Relaxed point defects in YAl3O6 (C2/c)

Each is one defect in a periodic cell, named by the atoms that it adds and removes. Nearby atoms may have rearranged, and its site needn't be the most stable one. Unless it was free, the lattice is the bulk crystal's, which may come from another functional.

Y in place of one O atom (Al24O47Y9, charge +4, atomic moments summing to 0.8 μB), loosely relaxed in r2SCAN:
80
Lattice="-7.8533 0 -6.0868 1.9041 -8.5236 -4.8953 -1.9041 -8.5236 4.8953" pbc="T T T"
O -5.466 -8.443 -8.202
O -6.22 -11.963 -7.828
Y -4.968 -6.158 -7.554
Al -4.564 -11.891 -7.26
Al -2.31 -9.177 -6.764
Al -4.947 -8.81 -6.557
O -4.074 -10.322 -6.54
O -3.689 -7.687 -6.192
O -4.24 -12.948 -5.9
O -4.224 -4.638 -5.938
O -6.463 -8.5 -5.799
O -6.763 -5.468 -5.8
O 0.527 -8.792 -5.252
O -7.122 -13.705 -5.097
O -7.079 -2.212 -5.082
O -6.937 -10.955 -5.042
O -2.253 -9.266 -4.852
Y -8.255 -7.009 -4.91
Al -5.389 -13.569 -4.795
Al -8.34 -12.123 -4.796
Al -5.405 -5.156 -4.718
O -1.954 -6.591 -4.527
Al -6.307 -0.751 -4.476
Al -6.347 -9.493 -4.32
Y -3.43 -2.656 -4.276
Y -3.393 -11.221 -4.193
Al -3.414 -7.735 -4.218
Al -0.677 -9.334 -4.089
O -4.903 -15.038 -3.936
Y 1.206 -7.03 -3.896
O -4.782 -6.544 -3.916
O -4.679 -9.293 -3.785
Al -1.465 -5.087 -3.809
O -4.688 -0.699 -3.755
O -5.287 -3.885 -3.523
O -5.198 -12.52 -3.374
O -0.189 -10.794 -3.299
O -7.517 -8.749 -3.312
O 0.139 -5.022 -3.096
O -8.018 -12.233 -2.863
O -2.526 -12.97 -2.734
O -0.369 -8.245 -2.741
O -7.866 -6.131 -2.734
O -2.668 -4.466 -2.737
O -3.131 -16.268 -2.376
Y -9.277 -10.021 -2.411
Al -6.373 -11.859 -2.261
O -3.185 -7.779 -2.329
O -2.974 -1.908 -2.157
O -2.985 -10.438 -2.082
Al -7.269 -7.599 -2
Y -4.095 -14.281 -1.757
Al -4.39 -9.219 -1.805
Y -4.378 -5.794 -1.8
Al -1.509 -16.201 -1.737
Al -1.587 -7.649 -1.639
O -5.831 -10.419 -1.522
Al -2.34 -11.883 -1.363
Al -2.414 -3.354 -1.402
Al 0.458 -13.511 -1.343
O -5.662 -7.723 -1.289
Al 0.174 -4.884 -1.213
O -0.945 -14.701 -1.054
Y 0.294 -10.088 -1.142
O -8.516 -8.212 -0.939
O -1.093 -6.154 -0.916
O -0.736 -12.095 -0.644
O -0.81 -3.446 -0.629
O -3.556 -12.509 -0.278
O -1.305 -8.763 -0.293
O -3.594 -3.946 -0.29
O -4.113 -9.251 0.116
O -3.98 -6.529 0.349
Al -5.353 -7.752 0.591
Al -2.499 -9.407 0.814
Al -3.272 -5.089 1.012
Al -0.679 -3.297 1.293
O -1.86 -10.862 1.561
O -1.617 -4.956 1.65
O -2.194 -8.28 2.124

Y in place of one O atom (Al24O47Y9, charge -2, atomic moments summing to 0.9 μB), loosely relaxed in r2SCAN:
80
Lattice="-7.8533 0 -6.0868 1.9041 -8.5236 -4.8953 -1.9041 -8.5236 4.8953" pbc="T T T"
Al -4.55 -9.249 -9.194
O -6.228 -12.146 -7.843
Y -4.848 -5.833 -7.79
O -5.356 -9.855 -7.666
Al -4.585 -11.577 -7.274
Al -5.428 -8.188 -6.912
Al -2.399 -9.175 -6.701
O -3.492 -10.541 -6.32
O -3.764 -7.753 -6.227
O -4.251 -12.874 -6.006
O -4.356 -4.466 -5.96
O -6.586 -8.59 -5.692
O -7.172 -4.962 -5.354
O -7.099 -13.687 -5.26
O -6.957 -11.055 -5.22
O 0.556 -8.77 -5.162
O -7.023 -2.229 -5.16
Al -5.364 -13.488 -4.912
Y -8.21 -7.011 -4.883
Al -5.509 -5.024 -4.758
O -2.19 -9.163 -4.745
O -2.115 -6.528 -4.553
Y -3.391 -11.162 -4.263
Al -3.525 -7.742 -4.289
Al -6.435 -9.655 -4.207
Y -3.469 -2.615 -4.229
O -4.782 -14.954 -4.094
Al -0.613 -9.411 -4.048
O -4.86 -6.452 -3.969
Al -1.521 -5.075 -3.851
O -4.703 -0.661 -3.759
O -4.682 -9.256 -3.733
Y 1.24 -7.037 -3.742
O -5.303 -3.802 -3.501
O -5.224 -12.464 -3.445
O -0.049 -10.903 -3.383
O -7.563 -8.563 -3.414
O 0.078 -5.063 -3.203
O -8.068 -12.437 -2.967
O -2.577 -12.955 -2.772
O -2.692 -4.413 -2.757
O -0.358 -8.323 -2.692
O -7.873 -6.17 -2.652
O -3.146 -16.227 -2.351
Al -6.437 -11.533 -2.357
Y -9.087 -10.131 -2.399
O -3.19 -7.712 -2.341
O -2.77 -10.346 -2.099
O -2.826 -1.797 -2.139
Al -7.282 -7.641 -1.969
Y -4.453 -5.702 -1.858
Y -4.186 -14.252 -1.783
Al -4.285 -9.196 -1.8
Al -1.524 -16.238 -1.655
Al -1.59 -7.688 -1.621
Al -2.368 -11.879 -1.4
O -5.34 -10.57 -1.372
Al -2.369 -3.303 -1.413
Al 0.461 -13.577 -1.299
O -5.644 -7.773 -1.33
Al 0.258 -5.047 -1.208
Y 0.333 -10.233 -1.135
O -0.96 -14.742 -0.986
O -8.489 -8.296 -0.91
O -1.152 -6.167 -0.924
O -0.799 -12.161 -0.679
O -0.772 -3.501 -0.735
O -3.571 -12.483 -0.299
O -1.317 -8.766 -0.269
O -3.547 -3.94 -0.307
O -4.06 -9.154 0.17
O -4.022 -6.488 0.27
Al -5.353 -7.742 0.576
Al -2.475 -9.386 0.87
Al -3.306 -5.094 0.995
Al -0.524 -12.179 1.242
Al -0.495 -3.511 1.238
O -1.822 -10.867 1.522
O -1.726 -5.084 1.708
O -2.218 -8.25 2.154

Al in place of one O atom (Al25O47Y8, charge +1), loosely relaxed in r2SCAN:
80
Lattice="-7.8533 0 -6.0868 1.9041 -8.5236 -4.8953 -1.9041 -8.5236 4.8953" pbc="T T T"
O -5.6 -8.67 -8.244
O -6.071 -12.052 -7.815
Al -7.361 -13.537 -7.323
Y -7.288 -10.086 -7.295
Al -4.449 -11.978 -7.129
Al -6.188 -5.226 -6.971
Al -5.252 -7.596 -6.867
Al -2.499 -9.276 -6.712
O -3.879 -10.509 -6.42
O -3.672 -7.905 -6.176
O -4.234 -13.13 -5.829
O -6.525 -8.228 -5.8
O -4.412 -4.429 -5.84
O -7.094 -13.563 -5.36
O -6.898 -10.848 -5.171
O 0.605 -8.798 -5.216
O -6.947 -5.05 -5.207
O -6.902 -2.315 -5.144
Al -8.31 -12.066 -4.902
O -2.165 -9.338 -4.777
Y -8.307 -6.987 -4.836
Al -8.29 -3.53 -4.828
Al -5.452 -13.68 -4.731
O -2.109 -6.579 -4.661
Al -6.284 -9.374 -4.478
Al -5.344 -5.142 -4.515
Al -6.319 -0.824 -4.44
Y -3.426 -11.262 -4.277
Al -3.426 -7.856 -4.289
Y -3.479 -2.605 -4.327
Al -0.57 -9.384 -4.059
Al -1.491 -5.106 -4.073
O -4.89 -15.154 -4.011
O -4.754 -6.614 -3.898
O -4.676 -9.323 -3.788
O -4.695 -0.751 -3.775
Y 1.391 -6.978 -3.747
O -5.158 -12.554 -3.386
O 0.114 -5.027 -3.432
O 0.086 -10.815 -3.33
O -7.472 -8.793 -3.34
O -5.022 -4 -3.246
O -7.878 -12.079 -2.969
O -0.375 -8.196 -2.762
O -2.597 -13.089 -2.71
O -7.878 -6.229 -2.714
O -2.301 -4.595 -2.586
Y -9.236 -10.085 -2.399
O -3.181 -7.871 -2.376
O -3.176 -16.32 -2.346
Al -6.278 -11.809 -2.311
O -2.973 -10.478 -2.163
O -3.012 -1.926 -2.192
Al -7.222 -7.668 -1.995
Y -4.48 -14.412 -1.919
Al -4.365 -9.255 -1.857
Al -1.551 -16.209 -1.684
Y -4.266 -5.895 -1.721
Al -1.632 -7.846 -1.608
Al -0.575 -5.101 -1.641
O -5.771 -10.389 -1.534
Al -2.367 -11.926 -1.425
Al -2.454 -3.295 -1.359
O -5.606 -7.77 -1.305
O -0.897 -14.764 -0.967
O -8.455 -8.276 -0.917
O -1.56 -6.315 -0.77
O -0.745 -12.04 -0.724
O -0.841 -3.493 -0.67
O -3.697 -12.43 -0.376
O -1.246 -8.952 -0.32
O -3.578 -4.006 -0.265
O -4.07 -9.283 0.1
O -4.019 -6.58 0.404
Al -5.359 -7.803 0.623
Al -2.468 -9.451 0.823
Al -3.294 -5.151 1.071
O -1.847 -10.886 1.593
O -1.663 -5.001 1.739
O -2.233 -8.285 2.117

Al in place of one O atom (Al25O47Y8, charge +3), loosely relaxed in r2SCAN:
80
Lattice="-7.8533 0 -6.0868 1.9041 -8.5236 -4.8953 -1.9041 -8.5236 4.8953" pbc="T T T"
Y -6.369 -6.981 -9.8
Al -4.687 -9.815 -8.298
O -6.05 -11.778 -7.929
O -5.959 -6.239 -7.65
Al -7.359 -4.99 -7.336
Al -4.556 -12.115 -7.1
Al -5.38 -7.714 -6.927
O -3.975 -10.474 -6.681
Al -2.447 -9.234 -6.64
O -3.767 -7.815 -6.153
O -6.61 -8.226 -5.793
O -4.313 -4.571 -5.759
O -4.262 -13.086 -5.71
O -7.075 -13.523 -5.405
O -7.109 -4.943 -5.405
O -6.985 -10.811 -5.159
O 0.589 -8.77 -5.213
O -6.663 -2.028 -5.086
O -2.253 -9.333 -4.755
Al -5.525 -5.186 -4.655
Al -5.505 -13.648 -4.606
Al -6.345 -9.356 -4.455
O -2.104 -6.619 -4.476
Y -3.478 -11.27 -4.174
Al -3.522 -7.818 -4.232
Al -0.606 -9.361 -4.087
Y -3.381 -2.843 -4.138
O -4.844 -15.082 -3.883
O -4.961 -6.65 -3.882
Al -1.412 -5.175 -3.787
O -4.778 -0.758 -3.771
O -4.736 -9.332 -3.709
O 0.029 -10.802 -3.368
O -5.282 -12.478 -3.301
O -7.518 -8.706 -3.335
O -5.21 -4.089 -3.304
O 0.217 -5.013 -3.166
O -8.099 -12.009 -2.918
O -7.811 -5.947 -2.821
O -2.675 -13.062 -2.698
O -0.317 -8.241 -2.744
O -2.591 -4.52 -2.661
O -3.193 -16.31 -2.298
O -3.223 -7.796 -2.296
Al -6.513 -11.98 -2.19
Al -7.257 -7.415 -2.166
O -3.03 -1.953 -2.092
O -3.08 -10.514 -2.043
Al -4.392 -9.257 -1.787
Y -4.331 -5.796 -1.791
Y -4.452 -14.346 -1.743
Al -1.565 -7.619 -1.691
Al -1.567 -16.166 -1.643
O -6.014 -10.448 -1.411
Al -2.421 -11.967 -1.344
Al -2.377 -3.377 -1.318
Al 0.392 -13.504 -1.222
Y 0.302 -10.057 -1.169
O -5.8 -7.905 -1.217
O -8.388 -8.109 -1.001
O -0.958 -6.15 -0.969
O -0.942 -14.721 -0.93
O -0.773 -12.043 -0.717
O -0.749 -3.411 -0.66
Al -7.18 -9.358 -0.585
O -1.382 -8.718 -0.329
O -3.605 -12.581 -0.23
O -3.605 -3.973 -0.245
O -4.204 -9.283 0.143
O -3.943 -6.568 0.34
Al -5.328 -7.699 0.715
Al -2.561 -9.354 0.777
Y -0.544 -6.921 1.13
Al -3.364 -5.098 1.087
Al -0.498 -12.042 1.234
Al -0.53 -3.51 1.216
O -1.925 -10.819 1.48
O -1.74 -4.959 1.756
O -2.29 -8.24 2.122
Y -1.529 -10.009 3.572

Al in place of one O atom (Al25O47Y8, charge +5), loosely relaxed in r2SCAN:
80
Lattice="-7.8533 0 -6.0868 1.9041 -8.5236 -4.8953 -1.9041 -8.5236 4.8953" pbc="T T T"
Y -6.385 -6.999 -9.667
Al -4.635 -10.282 -8.029
O -5.855 -11.716 -7.897
O -5.705 -8.893 -7.77
O -5.968 -6.139 -7.568
Al -5.274 -7.534 -6.78
Al -2.389 -9.268 -6.668
O -3.701 -10.609 -6.564
O -3.689 -7.802 -6.052
O -4.365 -4.595 -5.724
O -4.275 -13.159 -5.643
O -7.232 -4.867 -5.408
O -7.11 -13.4 -5.327
O -6.96 -10.471 -5.19
O 0.656 -8.783 -5.179
O -6.14 -7.328 -5.185
Al -5.673 -5.475 -4.959
O -6.669 -2.164 -4.969
Al -8.267 -3.398 -4.882
Al -8.325 -11.927 -4.822
O -2.144 -9.369 -4.749
Al -5.545 -13.622 -4.504
Al -6.287 -9.064 -4.388
O -2.112 -6.559 -4.429
Y -3.553 -11.262 -4.333
Al -3.201 -7.991 -4.226
Al -0.52 -9.402 -4.079
Y -3.308 -2.742 -4.114
O -4.915 -15.089 -3.801
Al -1.452 -13.519 -3.69
O -4.671 -9.153 -3.693
Al -1.42 -5.107 -3.747
O -4.791 -0.829 -3.688
O -5.285 -12.408 -3.257
O 0.094 -10.822 -3.333
O -7.546 -8.508 -3.333
O -5.405 -5.076 -3.288
O 0.203 -4.953 -3.125
O -8.078 -11.908 -2.926
O -0.353 -8.237 -2.762
O -2.709 -12.969 -2.654
O -2.634 -4.424 -2.66
O -7.901 -5.869 -2.584
Al -6.768 -4.473 -2.366
O -3.204 -16.289 -2.267
O -3.194 -7.693 -2.32
Al -6.518 -11.928 -2.137
O -2.871 -1.866 -2.105
O -3.073 -10.39 -2.018
Al -7.278 -7.397 -2.007
Al -4.401 -9.157 -1.761
Y -4.391 -14.3 -1.699
Al -1.533 -7.566 -1.679
Al -1.591 -16.18 -1.589
Y -4.178 -5.744 -1.555
O -6.076 -10.358 -1.358
Al -2.468 -11.854 -1.325
Al 0.428 -4.882 -1.261
Al -2.346 -3.313 -1.301
Y 0.262 -10.056 -1.219
O -5.708 -7.718 -1.218
Al 0.179 -13.521 -1.083
O -1.031 -6.06 -0.971
O -8.392 -8.155 -0.904
O -1.057 -14.74 -0.785
O -0.803 -11.997 -0.678
O -0.717 -3.332 -0.678
Al -7.329 -9.465 -0.41
O -1.277 -8.598 -0.268
O -3.622 -12.523 -0.206
O -3.543 -3.936 -0.189
O -4.189 -9.199 0.15
O -3.909 -6.509 0.514
Al -2.535 -9.265 0.774
Al -5.333 -7.641 0.754
Y -0.667 -6.797 1.192
O -1.904 -10.742 1.448
O -1.761 -4.928 1.924
O -2.3 -8.184 2.155
Y -1.502 -9.945 3.526

Al in place of one O atom (Al25O47Y8, charge -1), loosely relaxed in r2SCAN:
80
Lattice="-7.8533 0 -6.0868 1.9041 -8.5236 -4.8953 -1.9041 -8.5236 4.8953" pbc="T T T"
O -5.593 -8.71 -8.097
O -6.157 -12.025 -7.815
Al -5.38 -5.557 -7.445
Y -7.369 -10.059 -7.278
Al -4.523 -12.03 -7.165
Al -2.453 -9.344 -6.717
Al -5.235 -7.719 -6.627
O -3.821 -10.604 -6.46
O -3.596 -8.035 -6.104
O -4.463 -4.424 -5.978
O -4.332 -13.162 -5.841
O -6.602 -8.308 -5.704
O -7.112 -13.462 -5.503
O -7.221 -4.976 -5.284
O -6.962 -10.821 -5.197
O 0.621 -8.799 -5.197
O -6.97 -2.235 -5.132
Al -5.519 -5.272 -4.801
Al -8.323 -3.501 -4.814
O -2.14 -9.389 -4.739
Al -5.557 -13.689 -4.607
O -2.019 -6.642 -4.588
Al -6.327 -9.423 -4.395
Al -6.34 -0.79 -4.367
Y -3.404 -11.282 -4.307
Y -3.543 -2.722 -4.286
Al -3.386 -7.873 -4.249
O -4.598 -15.066 -4.053
Al -0.547 -9.383 -4.051
O -4.754 -6.613 -3.965
Al -1.506 -5.133 -3.929
O -4.686 -9.324 -3.767
O -4.69 -0.769 -3.751
Y 1.415 -6.875 -3.668
O -5.16 -12.326 -3.473
O -5.268 -4.095 -3.446
O 0.051 -10.833 -3.336
O -7.492 -8.838 -3.237
O 0.078 -4.942 -3.218
O -7.952 -11.88 -3.003
O -2.641 -13.101 -2.756
O -2.66 -4.554 -2.761
O -0.344 -8.227 -2.734
O -7.906 -6.246 -2.75
Al -6.33 -11.716 -2.356
Y -9.277 -10.059 -2.398
O -3.163 -7.834 -2.351
O -3.125 -16.352 -2.348
O -2.977 -1.979 -2.174
O -3.006 -10.491 -2.133
Y -4.493 -14.485 -1.896
Al -7.25 -7.648 -1.949
Al -4.366 -9.261 -1.833
Y -4.424 -5.843 -1.829
Al -1.544 -16.19 -1.624
Al -1.586 -7.705 -1.629
O -5.773 -10.382 -1.474
Al -2.441 -11.966 -1.427
Al -2.411 -3.425 -1.434
O -5.602 -7.779 -1.341
Al 0.457 -13.511 -1.25
Al 0.123 -5.021 -1.249
O -0.95 -14.723 -0.921
O -1.169 -6.2 -0.883
O -8.45 -8.172 -0.799
O -0.831 -11.996 -0.728
O -0.801 -3.49 -0.725
O -3.705 -12.537 -0.352
O -1.311 -8.812 -0.302
O -3.573 -4.039 -0.302
O -4.11 -9.297 0.118
O -3.825 -6.653 0.295
Al -5.262 -7.811 0.605
Al -2.51 -9.39 0.821
Al -3.334 -5.168 1.036
Al -0.506 -12.019 1.182
Y -0.503 -6.98 1.246
O -1.903 -10.831 1.551
O -1.749 -5.011 1.763
O -2.241 -8.265 2.158

Al in place of one O atom (Al25O47Y8, charge -3), loosely relaxed in r2SCAN:
80
Lattice="-7.8533 0 -6.0868 1.9041 -8.5236 -4.8953 -1.9041 -8.5236 4.8953" pbc="T T T"
O -5.53 -9.205 -7.971
O -6.163 -12.036 -7.822
Al -5.364 -5.801 -7.586
Al -4.528 -11.997 -7.154
Al -5.235 -7.897 -6.778
Al -2.424 -9.329 -6.694
O -3.718 -10.634 -6.419
O -3.603 -8.043 -6.094
O -4.361 -13.146 -5.837
O -6.567 -8.302 -5.692
O -4.121 -4.257 -5.637
O -7.129 -13.436 -5.501
O -6.96 -10.796 -5.266
O 0.603 -8.742 -5.202
O -7.218 -4.984 -5.219
O -6.937 -2.291 -5.21
Al -5.433 -5.226 -4.931
Y -8.296 -6.972 -4.83
Al -8.301 -3.512 -4.818
O -2.133 -9.348 -4.713
Al -5.581 -13.617 -4.554
O -2.012 -6.614 -4.548
Al -6.326 -9.447 -4.377
Al -6.324 -0.88 -4.387
Y -3.372 -11.262 -4.291
Y -3.489 -2.682 -4.285
Al -3.416 -7.844 -4.242
Al -0.539 -9.373 -4.06
O -4.579 -14.992 -4.021
O -4.76 -6.581 -3.975
Al -1.477 -5.102 -3.894
O -4.675 -9.289 -3.761
Y 1.344 -6.882 -3.76
O -4.682 -0.744 -3.749
O -5.15 -12.182 -3.522
O 0.057 -10.839 -3.387
O -5.291 -4.093 -3.416
O -7.498 -8.761 -3.273
O 0.114 -4.916 -3.199
O -7.944 -11.597 -3.064
O -2.642 -13.06 -2.768
O -0.33 -8.242 -2.722
O -7.957 -6.248 -2.708
O -2.651 -4.54 -2.74
Y -9.272 -10.035 -2.43
O -3.141 -16.335 -2.345
Al -6.383 -11.92 -2.284
O -3.168 -7.8 -2.339
O -2.972 -10.454 -2.112
O -2.912 -1.941 -2.112
Al -7.28 -7.64 -1.926
Y -4.472 -5.794 -1.876
Y -4.555 -14.436 -1.836
Al -4.402 -9.274 -1.843
Al -1.558 -16.157 -1.651
Al -1.578 -7.66 -1.636
O -5.795 -10.409 -1.533
Al -2.416 -11.947 -1.43
Al -2.379 -3.424 -1.416
Al 0.461 -13.481 -1.252
O -5.631 -7.754 -1.328
Y 0.425 -10.081 -1.201
Al 0.256 -5.002 -1.176
O -0.975 -14.674 -0.988
O -1.09 -6.179 -0.89
O -0.809 -11.992 -0.752
O -8.468 -8.217 -0.78
O -0.764 -3.497 -0.727
O -3.581 -12.489 -0.288
O -1.316 -8.758 -0.299
O -3.559 -4.033 -0.301
O -4.124 -9.254 0.102
O -3.832 -6.634 0.292
Al -5.284 -7.764 0.61
Al -2.524 -9.346 0.799
Al -3.336 -5.159 1.037
Al -0.494 -11.981 1.209
O -1.932 -10.799 1.492
O -1.749 -5.002 1.751
O -2.253 -8.237 2.145

Al in place of one O atom (Al25O47Y8, charge +2, atomic moments summing to 0.5 μB), loosely relaxed in r2SCAN:
80
Lattice="-7.8533 0 -6.0868 1.9041 -8.5236 -4.8953 -1.9041 -8.5236 4.8953" pbc="T T T"
O -5.606 -8.712 -8.265
O -6.078 -12.054 -7.824
Al -7.359 -13.543 -7.325
Y -7.305 -10.101 -7.302
Al -4.458 -11.948 -7.133
Al -5.3 -7.637 -6.902
Al -6.105 -5.164 -6.946
Al -2.521 -9.245 -6.712
O -3.896 -10.479 -6.419
O -3.71 -7.843 -6.194
O -4.499 -4.554 -5.951
O -4.235 -13.112 -5.845
O -6.543 -8.239 -5.807
O -7.098 -13.568 -5.36
O -6.975 -5.077 -5.266
O -6.884 -10.854 -5.173
O 0.603 -8.808 -5.223
O -6.902 -2.339 -5.156
Al -8.285 -12.061 -4.906
O -2.183 -9.306 -4.784
Y -8.317 -7.014 -4.81
Al -8.314 -3.521 -4.823
Al -5.448 -13.671 -4.743
O -2.118 -6.573 -4.658
Al -6.278 -9.375 -4.483
Al -5.39 -5.134 -4.504
Al -6.309 -0.853 -4.45
Y -3.432 -11.24 -4.274
Al -3.443 -7.831 -4.284
Y -3.455 -2.582 -4.296
Al -0.585 -9.375 -4.065
O -4.882 -15.137 -4.005
Al -1.481 -5.125 -4.04
O -4.778 -6.595 -3.889
O -4.678 -9.303 -3.775
Y 1.429 -7.022 -3.79
O -4.694 -0.742 -3.771
O -5.153 -12.545 -3.396
O 0.056 -10.819 -3.341
O -7.463 -8.806 -3.335
O 0.123 -5.103 -3.328
O -5.037 -3.965 -3.279
O -7.886 -12.073 -2.984
O -0.352 -8.193 -2.77
O -2.602 -13.09 -2.693
O -7.867 -6.231 -2.706
O -2.296 -4.59 -2.548
O -3.176 -16.307 -2.351
Y -9.236 -10.076 -2.407
O -3.171 -7.84 -2.359
Al -6.274 -11.796 -2.332
O -2.98 -10.474 -2.154
O -3.025 -1.906 -2.178
Al -7.212 -7.677 -1.993
Y -4.421 -14.395 -1.925
Al -4.36 -9.246 -1.844
Al -1.548 -16.223 -1.695
Y -4.304 -5.882 -1.716
Al -1.607 -7.851 -1.615
Al -0.609 -5.006 -1.635
O -5.763 -10.412 -1.505
Al -2.376 -11.919 -1.411
O -5.601 -7.772 -1.295
Al -2.48 -3.266 -1.331
O -0.897 -14.775 -0.975
O -8.445 -8.297 -0.923
O -1.332 -6.346 -0.78
O -0.755 -12.06 -0.709
O -0.851 -3.475 -0.663
O -3.7 -12.452 -0.351
O -1.255 -8.975 -0.331
O -3.592 -4.002 -0.25
O -4.069 -9.281 0.111
O -3.973 -6.583 0.391
Al -5.35 -7.795 0.623
Al -2.463 -9.471 0.818
Al -3.302 -5.14 1.089
O -1.86 -10.922 1.584
O -1.664 -5.005 1.736
O -2.226 -8.316 2.124

Al in place of one O atom (Al25O47Y8, charge +4, atomic moments summing to 0.4 μB), loosely relaxed in r2SCAN:
80
Lattice="-7.8533 0 -6.0868 1.9041 -8.5236 -4.8953 -1.9041 -8.5236 4.8953" pbc="T T T"
Y -6.34 -7.041 -9.65
Al -4.621 -10.233 -8.145
O -5.639 -8.806 -8.066
O -5.898 -11.61 -7.921
O -5.907 -6.128 -7.546
Al -7.363 -4.929 -7.302
Al -5.354 -7.605 -6.804
Al -2.452 -9.277 -6.653
O -3.883 -10.561 -6.532
O -3.751 -7.795 -6.074
O -6.618 -8.115 -5.715
O -4.282 -4.427 -5.688
O -4.234 -13.132 -5.56
O -7.145 -4.909 -5.356
O -7.088 -13.468 -5.326
O 0.627 -8.81 -5.169
O -7.01 -10.711 -5.078
O -6.661 -2.139 -5.078
Al -8.332 -3.438 -4.847
O -2.196 -9.336 -4.739
Al -5.524 -5.187 -4.734
Al -5.536 -13.652 -4.486
O -2.112 -6.56 -4.458
Al -6.366 -9.245 -4.4
Y -3.538 -11.249 -4.273
Al -3.305 -7.933 -4.246
Y -3.354 -2.807 -4.099
Al -0.566 -9.392 -4.049
O -4.861 -15.104 -3.805
Al -1.381 -5.13 -3.756
Al -1.411 -13.536 -3.69
O -4.732 -9.157 -3.709
O -4.818 -0.896 -3.693
O 0.039 -10.813 -3.294
O -7.518 -8.488 -3.321
O -5.28 -12.439 -3.237
O -5.253 -4.33 -3.217
O 0.235 -4.991 -3.109
O -8.096 -11.944 -2.885
O -0.372 -8.214 -2.751
O -2.673 -12.999 -2.644
O -7.701 -5.726 -2.576
O -2.571 -4.475 -2.633
O -3.201 -16.308 -2.263
O -3.228 -7.683 -2.332
Al -6.512 -11.879 -2.158
Al -6.697 -4.163 -2.231
O -2.965 -1.918 -2.073
O -3.141 -10.432 -2.04
Al -7.235 -7.328 -2.038
Al -4.43 -9.158 -1.773
Y -4.426 -14.297 -1.697
Al -1.573 -7.579 -1.673
Al -1.582 -16.192 -1.578
Y -4.224 -5.715 -1.592
O -6.073 -10.293 -1.423
Al -2.436 -11.857 -1.327
Al -2.338 -3.335 -1.293
O -5.69 -7.688 -1.214
Al 0.247 -13.516 -1.086
Y 0.345 -9.961 -1.126
O -8.359 -8.094 -0.941
O -0.969 -6.113 -0.94
O -0.974 -14.764 -0.811
O -0.774 -11.996 -0.677
O -0.725 -3.377 -0.628
Al -7.305 -9.412 -0.449
O -1.402 -8.67 -0.306
O -3.579 -12.526 -0.191
O -3.539 -3.95 -0.186
O -4.226 -9.209 0.166
O -3.866 -6.508 0.473
Al -2.579 -9.311 0.808
Al -5.277 -7.628 0.753
Y -0.574 -6.898 1.156
Al -0.5 -11.989 1.284
O -1.946 -10.784 1.502
O -1.7 -4.938 1.91
O -2.296 -8.213 2.165
Y -1.498 -9.97 3.573

Al in place of one O atom (Al25O47Y8, charge -2, atomic moments summing to 0.6 μB), loosely relaxed in r2SCAN:
80
Lattice="-7.8533 0 -6.0868 1.9041 -8.5236 -4.8953 -1.9041 -8.5236 4.8953" pbc="T T T"
O -5.586 -8.984 -8.057
O -6.162 -12.032 -7.821
Al -5.384 -5.75 -7.58
Al -4.539 -12.013 -7.139
Al -2.444 -9.342 -6.711
Al -5.24 -7.851 -6.706
O -3.79 -10.609 -6.432
O -3.602 -8.038 -6.102
O -4.349 -13.152 -5.823
O -6.587 -8.323 -5.694
O -4.278 -4.323 -5.744
O -7.124 -13.462 -5.493
O -6.956 -10.819 -5.252
O -7.21 -4.997 -5.25
O 0.6 -8.761 -5.194
O -6.954 -2.286 -5.181
Y -8.318 -6.989 -4.827
Al -5.485 -5.223 -4.816
Al -8.315 -3.519 -4.822
O -2.141 -9.366 -4.732
Al -5.571 -13.631 -4.562
O -2.029 -6.628 -4.572
Al -6.33 -9.456 -4.378
Al -6.333 -0.863 -4.389
Y -3.378 -11.269 -4.298
Y -3.521 -2.713 -4.304
Al -3.413 -7.856 -4.246
Al -0.552 -9.387 -4.056
O -4.616 -15.038 -4.037
O -4.776 -6.598 -3.974
Al -1.495 -5.121 -3.914
O -4.679 -9.303 -3.765
O -4.692 -0.769 -3.753
Y 1.376 -6.906 -3.724
O -5.132 -12.223 -3.498
O 0.046 -10.847 -3.369
O -5.283 -4.093 -3.395
O -7.502 -8.783 -3.268
O 0.092 -4.942 -3.209
O -7.952 -11.663 -3.047
O -2.639 -13.085 -2.761
O -2.661 -4.555 -2.754
O -0.348 -8.237 -2.733
O -7.94 -6.246 -2.721
O -3.146 -16.347 -2.351
Y -9.276 -10.047 -2.423
Al -6.363 -11.847 -2.316
O -3.174 -7.813 -2.344
O -2.977 -10.469 -2.12
O -2.953 -1.966 -2.143
Y -4.537 -14.451 -1.869
Al -7.271 -7.643 -1.936
Al -4.39 -9.273 -1.842
Y -4.458 -5.821 -1.844
Al -1.563 -16.178 -1.647
Al -1.589 -7.684 -1.633
O -5.786 -10.407 -1.52
Al -2.428 -11.959 -1.428
Al -2.396 -3.431 -1.432
O -5.625 -7.77 -1.332
Al 0.454 -13.5 -1.246
Y 0.443 -10.08 -1.198
Al 0.186 -5.016 -1.224
O -0.968 -14.709 -0.951
O -1.127 -6.197 -0.881
O -8.465 -8.213 -0.793
O -0.82 -12.008 -0.74
O -0.786 -3.501 -0.727
O -3.644 -12.521 -0.326
O -1.32 -8.788 -0.302
O -3.565 -4.045 -0.306
O -4.127 -9.279 0.106
O -3.844 -6.644 0.294
Al -5.288 -7.791 0.604
Al -2.527 -9.373 0.803
Al -3.335 -5.168 1.036
Al -0.5 -12.001 1.2
O -1.937 -10.826 1.508
O -1.749 -5.014 1.757
O -2.258 -8.257 2.147
